Relaxed structures from a DFT study of these cases:
- a 2-atom Cu cluster on α-cristobalite SiO2(101) with 4.9 NH2 per nm²
- a single Cu adatom on α-cristobalite SiO2(101) with 4.9 NH2 per nm²
- a 3-atom Cu cluster on α-cristobalite SiO2(101) with 4.9 NH2 per nm²
- a 4-atom Cu cluster on α-cristobalite SiO2(101) with 4.9 NH2 per nm²
- a 5-atom Cu cluster on α-cristobalite SiO2(101) with 4.9 NH2 per nm²
- a 6-atom Cu cluster on α-cristobalite SiO2(101) with 4.9 NH2 per nm²

They can include metastable forms and reference structures, such as a clean host or a free molecule. Learned potentials proposed many of the starting structures, and made any amorphous part.

A slab (Cu6H24N8O56Si32), relaxed in r2SCAN+rVV10 with the first 40 atoms held:
126
Lattice="12.8567 0 0 -2.0524 12.6918 0 0 0 27.6" pbc="T T F"
H 7.08 2.814 2
H 3.353 5.987 2
H -0.375 9.16 2
H 8.755 12.333 2
H 1.73 0.184 2.474
H 10.859 3.357 2.474
H 7.132 6.53 2.474
H 3.405 9.703 2.474
O 5.86 1.102 3.332
O 2.133 4.275 3.332
O 11.262 7.448 3.332
O 7.535 10.621 3.332
Si 6.589 2.542 3.355
Si 2.862 5.715 3.355
Si -0.866 8.888 3.355
Si 8.264 12.061 3.355
Si 2.254 0.294 3.843
O 9.267 0.518 3.774
Si 11.383 3.467 3.843
O 5.539 3.691 3.774
Si 7.656 6.64 3.843
O 1.812 6.864 3.774
Si 3.929 9.813 3.843
O 10.941 10.037 3.774
O 0 2.816 3.898
O 9.129 5.989 3.898
O 5.402 9.162 3.898
O 1.675 12.335 3.898
Si 5.232 0.017 4.345
O 2.383 1.84 4.29
Si 1.505 3.19 4.345
O 11.512 5.013 4.29
Si 10.634 6.363 4.345
O 7.785 8.186 4.29
Si 6.907 9.536 4.345
O 4.058 11.359 4.29
O 7.806 2.578 4.414
O 4.078 5.75 4.414
O 0.351 8.923 4.414
O 9.48 12.096 4.414
Si 9.104 1.716 4.849
Si 5.378 4.894 4.85
Si 10.777 11.241 4.835
O 10.407 2.673 4.865
O 6.68 5.849 4.864
Si 1.651 8.065 4.856
O 2.954 9.021 4.865
O -0.774 12.192 4.866
O 5.268 0.645 5.835
O 1.572 3.828 5.823
O 10.594 6.983 5.85
O 6.953 10.19 5.808
O 8.919 1.104 6.334
O 5.187 4.324 6.346
O 10.557 10.642 6.314
O 1.469 7.5 6.359
Si 4.711 0.366 7.32
O 0.196 2.135 7.255
Si 0.957 3.565 7.286
O 5.654 8.487 7.326
Si 6.375 9.93 7.281
O 1.924 11.621 7.327
O 9.286 5.328 7.416
Si 10.082 6.732 7.367
O -0.079 4.743 7.636
O 5.325 11.099 7.637
O 3.666 1.525 7.734
Si 9.519 1.274 7.825
O -0.17 10.134 7.805
Si -1.626 10.813 7.769
O 11.001 0.639 7.934
Si 5.767 4.47 7.85
O 3.553 7.01 7.941
Si 2.063 7.623 7.862
O 9.075 7.903 7.878
O 7.231 3.806 7.962
O 9.633 2.826 8.229
O -1.467 12.375 8.164
Si 12.529 1.009 8.293
O 5.905 6.017 8.312
O 7.61 10.027 8.317
O 5.909 0.411 8.406
O 2.139 3.572 8.392
Si 8.75 4.172 8.422
O 11.339 6.759 8.379
Si 5.069 7.403 8.382
O 2.166 9.165 8.353
Si 1.306 10.534 8.357
O 8.537 0.46 8.841
Si 3.452 2.719 8.807
O 4.741 3.699 8.834
Si -0.236 5.864 8.808
Si 8.903 9.208 8.823
O 10.263 10.071 8.823
Si 5.145 12.21 8.808
O 1.096 6.793 8.86
N -0.106 1.572 9.925
N 5.277 8.076 9.937
N 1.347 11.198 9.929
N 8.976 4.642 10.039
H -0.401 2.538 10.083
H 5 9.048 10.065
H 0.813 12.047 10.073
H 0.886 1.53 10.181
N 3.117 2.013 10.332
N -0.469 5.113 10.312
N 4.905 11.474 10.318
H 8.429 5.403 10.416
N 8.565 8.989 10.512
H 11.432 4.922 10.593
H 3.842 1.411 10.705
H 9.035 3.88 10.718
H 4.981 7.532 10.735
H 7.636 8.604 10.68
H 1.169 10.569 10.7
H 3.999 11.584 10.752
Cu 9.381 0.428 10.985
H 5.66 11.471 11.002
H 2.826 2.643 11.07
H 0.101 5.357 11.105
H 9.247 8.482 11.064
Cu 8.593 10.98 11.196
Cu 11.748 0.562 11.298
Cu 10.173 2.088 12.442
Cu 8.421 12.457 12.994
Cu 12.133 1.283 13.56

A slab (Cu6H24N8O56Si32), relaxed in r2SCAN+rVV10 with the first 40 atoms held:
126
Lattice="12.8567 0 0 -2.0524 12.6918 0 0 0 27.6" pbc="T T F"
H 7.08 2.814 2
H 3.353 5.987 2
H -0.375 9.16 2
H 8.755 12.333 2
H 1.73 0.184 2.474
H 10.859 3.357 2.474
H 7.132 6.53 2.474
H 3.405 9.703 2.474
O 5.86 1.102 3.332
O 2.133 4.275 3.332
O 11.262 7.448 3.332
O 7.535 10.621 3.332
Si 6.589 2.542 3.355
Si 2.862 5.715 3.355
Si -0.866 8.888 3.355
Si 8.264 12.061 3.355
Si 2.254 0.294 3.843
O 9.267 0.518 3.774
Si 11.383 3.467 3.843
O 5.539 3.691 3.774
Si 7.656 6.64 3.843
O 1.812 6.864 3.774
Si 3.929 9.813 3.843
O 10.941 10.037 3.774
O 0 2.816 3.898
O 9.129 5.989 3.898
O 5.402 9.162 3.898
O 1.675 12.335 3.898
Si 5.232 0.017 4.345
O 2.383 1.84 4.29
Si 1.505 3.19 4.345
O 11.512 5.013 4.29
Si 10.634 6.363 4.345
O 7.785 8.186 4.29
Si 6.907 9.536 4.345
O 4.058 11.359 4.29
O 7.806 2.578 4.414
O 4.078 5.75 4.414
O 0.351 8.923 4.414
O 9.48 12.096 4.414
Si 5.376 4.894 4.835
Si 1.649 8.063 4.849
Si 10.78 11.24 4.849
Si 9.106 1.719 4.855
O 10.408 2.675 4.865
O 6.68 5.846 4.865
O 2.952 9.019 4.865
O -0.775 12.195 4.863
O 5.192 0.637 5.849
O 1.549 3.843 5.808
O 10.669 6.991 5.834
O 6.972 10.173 5.824
O 5.159 4.293 6.314
O 1.465 7.453 6.336
O 10.588 10.67 6.345
O 8.925 1.154 6.359
O 0.238 2.155 7.33
Si 0.967 3.594 7.281
O 9.367 5.288 7.331
Si 10.108 6.722 7.32
O 5.59 8.491 7.261
Si 6.355 9.918 7.288
Si 4.676 0.392 7.365
O 1.826 11.682 7.415
O -0.076 4.771 7.629
O 5.324 11.102 7.634
O 9.069 7.888 7.726
O 7.282 3.791 7.817
Si 5.827 4.47 7.771
Si 2.061 7.626 7.828
Si -1.688 10.823 7.848
O 11.005 0.666 7.947
Si 9.517 1.283 7.862
O 3.67 1.567 7.868
O 3.542 6.989 7.939
O -0.225 10.156 7.962
O 5.985 6.034 8.156
O 2.178 9.18 8.228
O 9.624 2.828 8.342
O 2.202 3.687 8.317
Si 5.071 7.358 8.295
O -1.547 12.372 8.301
O 5.931 0.419 8.381
Si 12.521 1.062 8.383
Si 8.76 4.195 8.361
O 11.306 6.765 8.406
O 7.537 9.925 8.394
Si 1.293 10.524 8.422
Si 3.495 2.866 8.819
O 4.853 3.733 8.822
Si -0.26 5.873 8.807
O 1.076 6.819 8.846
Si 8.853 9.075 8.806
O 10.14 10.058 8.835
Si 5.163 12.22 8.808
O 8.543 0.462 8.861
N -0.121 1.726 9.941
N 8.816 4.85 9.935
N 5.297 7.91 9.93
N 1.516 10.998 10.038
H -0.396 2.697 10.076
H 8.298 5.709 10.084
H 5.002 8.875 10.096
H 6.288 7.866 10.183
N -0.504 5.131 10.313
N 8.523 8.365 10.331
N 4.934 11.467 10.312
H 0.97 11.762 10.41
N 3.155 2.637 10.506
H 3.979 11.273 10.595
H 12.444 1.177 10.738
H 2.227 2.248 10.669
H 8.626 4.221 10.703
H 11.434 5.209 10.728
H 9.262 7.786 10.713
H 1.573 10.239 10.72
H 0.238 5.143 11.01
Cu 1.923 6.808 11.001
H 3.838 2.128 11.057
H 8.211 8.992 11.062
H 5.504 11.716 11.104
Cu 3.178 4.629 11.198
Cu 4.297 6.893 11.3
Cu 2.755 8.438 12.471
Cu 3.014 6.106 12.992
Cu 4.708 7.585 13.566

A slab (Cu6H24N8O56Si32), relaxed in PBEsol with the first 40 atoms held:
126
Lattice="12.8567 0 0 -2.0524 12.6918 0 0 0 27.6" pbc="T T F"
H 7.08 2.814 2
H 3.353 5.987 2
H -0.375 9.16 2
H 8.755 12.333 2
H 1.73 0.184 2.474
H 10.859 3.357 2.474
H 7.132 6.53 2.474
H 3.405 9.703 2.474
O 5.86 1.102 3.332
O 2.133 4.275 3.332
O 11.262 7.448 3.332
O 7.535 10.621 3.332
Si 6.589 2.542 3.355
Si 2.862 5.715 3.355
Si -0.866 8.888 3.355
Si 8.264 12.061 3.355
Si 2.254 0.294 3.843
O 9.267 0.518 3.774
Si 11.383 3.467 3.843
O 5.539 3.691 3.774
Si 7.656 6.64 3.843
O 1.812 6.864 3.774
Si 3.929 9.813 3.843
O 10.941 10.037 3.774
O 0 2.816 3.898
O 9.129 5.989 3.898
O 5.402 9.162 3.898
O 1.675 12.335 3.898
Si 5.232 0.017 4.345
O 2.383 1.84 4.29
Si 1.505 3.19 4.345
O 11.512 5.013 4.29
Si 10.634 6.363 4.345
O 7.785 8.186 4.29
Si 6.907 9.536 4.345
O 4.058 11.359 4.29
O 7.806 2.578 4.414
O 4.078 5.75 4.414
O 0.351 8.923 4.414
O 9.48 12.096 4.414
Si 10.781 11.24 4.848
Si 9.106 1.714 4.861
O 10.412 2.675 4.882
Si 5.381 4.893 4.865
O 6.687 5.851 4.88
Si 1.654 8.063 4.871
O 2.959 9.023 4.881
O -0.767 12.194 4.883
O 5.264 0.643 5.846
O 1.573 3.816 5.836
O 6.956 10.194 5.813
O 10.578 6.977 5.863
O 10.561 10.65 6.34
O 8.917 1.101 6.354
O 5.2 4.34 6.379
O 1.476 7.511 6.39
Si 4.703 0.381 7.341
O 0.159 2.162 7.31
Si 0.944 3.584 7.306
Si 6.363 9.952 7.289
Si 10.072 6.758 7.396
O 5.64 8.505 7.354
O 1.901 11.637 7.367
O 9.269 5.356 7.492
O -0.083 4.79 7.618
O 5.303 11.13 7.617
O 3.658 1.554 7.743
Si -1.634 10.837 7.808
Si 9.511 1.279 7.856
Si 5.764 4.5 7.899
Si 2.056 7.64 7.909
O 9.065 7.943 7.9
O -0.183 10.137 7.875
O 10.991 0.628 7.988
O 3.549 7.024 8.021
O 7.224 3.821 8.052
O 9.639 2.837 8.25
O -1.456 12.402 8.207
O 7.596 10.078 8.333
O 5.896 0.433 8.443
Si 12.516 1.026 8.359
O 2.122 3.603 8.426
O 5.91 6.047 8.378
O 11.338 6.808 8.407
Si 5.07 7.439 8.446
O 2.164 9.184 8.411
Si 1.297 10.556 8.42
Si 8.755 4.181 8.498
Si 3.438 2.739 8.834
Si -0.249 5.877 8.827
Si 5.132 12.209 8.827
O 8.521 0.476 8.887
O 4.726 3.729 8.885
O 1.085 6.812 8.918
Si 8.881 9.247 8.856
O 10.247 10.113 8.877
N -0.11 1.58 10.003
N 5.312 8.143 9.991
N 1.37 11.223 9.996
N 9.039 4.589 10.13
H 5.053 9.138 10.096
H 0.857 12.099 10.132
H 0.897 1.518 10.247
H -0.381 2.568 10.153
N -0.522 5.067 10.303
N 4.903 11.416 10.321
N 3.089 2.021 10.362
H 11.344 4.896 10.526
N 8.49 9.037 10.545
H 8.49 5.332 10.563
H 3.837 1.437 10.743
H 7.532 8.66 10.655
H 3.966 11.492 10.724
H 9.11 3.777 10.777
H 4.993 7.617 10.805
H 1.149 10.591 10.767
Cu 9.344 0.465 11.016
H 5.646 11.531 11.032
H 2.796 2.667 11.098
H -0.008 5.345 11.136
H 9.142 8.492 11.115
Cu 8.524 10.986 11.24
Cu 11.716 0.599 11.347
Cu 10.13 2.111 12.494
Cu 8.364 12.473 13.021
Cu 12.068 1.28 13.635

A slab (Cu6H24N8O56Si32), relaxed in rev-vdW-DF2 with the first 40 atoms held:
126
Lattice="12.8567 0 0 -2.0524 12.6918 0 0 0 27.6" pbc="T T F"
H 7.08 2.814 2
H 3.353 5.987 2
H -0.375 9.16 2
H 8.755 12.333 2
H 1.73 0.184 2.474
H 10.859 3.357 2.474
H 7.132 6.53 2.474
H 3.405 9.703 2.474
O 5.86 1.102 3.332
O 2.133 4.275 3.332
O 11.262 7.448 3.332
O 7.535 10.621 3.332
Si 6.589 2.542 3.355
Si 2.862 5.715 3.355
Si -0.866 8.888 3.355
Si 8.264 12.061 3.355
Si 2.254 0.294 3.843
O 9.267 0.518 3.774
Si 11.383 3.467 3.843
O 5.539 3.691 3.774
Si 7.656 6.64 3.843
O 1.812 6.864 3.774
Si 3.929 9.813 3.843
O 10.941 10.037 3.774
O 0 2.816 3.898
O 9.129 5.989 3.898
O 5.402 9.162 3.898
O 1.675 12.335 3.898
Si 5.232 0.017 4.345
O 2.383 1.84 4.29
Si 1.505 3.19 4.345
O 11.512 5.013 4.29
Si 10.634 6.363 4.345
O 7.785 8.186 4.29
Si 6.907 9.536 4.345
O 4.058 11.359 4.29
O 7.806 2.578 4.414
O 4.078 5.75 4.414
O 0.351 8.923 4.414
O 9.48 12.096 4.414
Si 9.105 1.713 4.87
O 10.415 2.675 4.892
Si 5.379 4.89 4.868
O 6.689 5.85 4.891
Si 1.652 8.06 4.874
O 2.961 9.023 4.892
Si 10.779 11.237 4.854
O -0.766 12.193 4.893
O 5.263 0.652 5.846
O 1.569 3.832 5.835
O 6.955 10.194 5.82
O 10.593 6.989 5.861
O 10.548 10.628 6.34
O 8.914 1.097 6.363
O 5.175 4.312 6.372
O 1.462 7.482 6.384
Si 4.692 0.375 7.338
O 0.179 2.131 7.282
Si 0.94 3.574 7.304
Si 6.358 9.943 7.299
O 9.284 5.318 7.443
Si 10.068 6.74 7.385
O 5.643 8.485 7.352
O 1.901 11.62 7.353
O -0.111 4.758 7.644
O 5.289 11.114 7.635
O 3.63 1.539 7.744
O -0.173 10.09 7.847
Si -1.628 10.795 7.805
Si 9.514 1.253 7.871
Si 5.774 4.458 7.881
Si 2.07 7.605 7.894
O 9.036 7.91 7.882
O 10.998 0.593 7.984
O 7.236 3.764 7.987
O 3.56 6.966 7.979
O -1.442 12.365 8.205
Si 12.529 0.996 8.336
O 9.664 2.813 8.286
O 5.882 0.434 8.446
O 2.119 3.602 8.43
O 5.943 6.011 8.351
O 11.32 6.792 8.421
Si 5.078 7.393 8.424
O 2.2 9.157 8.383
O 7.588 10.06 8.357
Si 1.308 10.518 8.397
Si 8.755 4.157 8.464
Si 3.433 2.728 8.841
Si -0.257 5.869 8.843
Si 5.122 12.21 8.84
O 8.518 0.459 8.895
O 4.74 3.699 8.886
O 1.09 6.793 8.913
Si 8.875 9.209 8.859
O 10.252 10.066 8.876
N -0.103 1.566 9.979
N 5.284 8.067 9.99
N 1.357 11.169 9.987
H -0.404 2.541 10.13
N 8.964 4.641 10.091
H 5.009 9.049 10.121
H 0.803 12.013 10.147
H 0.904 1.54 10.218
N -0.503 5.09 10.344
N 4.866 11.427 10.339
N 3.084 2.013 10.373
H 8.399 5.409 10.453
H 11.38 4.923 10.616
N 8.522 8.956 10.552
H 3.813 1.404 10.749
H 7.579 8.566 10.693
H 1.18 10.513 10.748
H 3.923 11.489 10.727
H 9.013 3.88 10.784
H 4.975 7.513 10.789
H 2.805 2.656 11.115
H 0.061 5.348 11.149
H 9.2 8.409 11.089
H 5.588 11.513 11.065
Cu 9.378 0.455 11.288
Cu 11.801 0.552 11.397
Cu 8.574 10.928 11.36
Cu 10.285 2.122 12.691
Cu 8.603 12.409 13.197
Cu 12.343 1.28 13.679
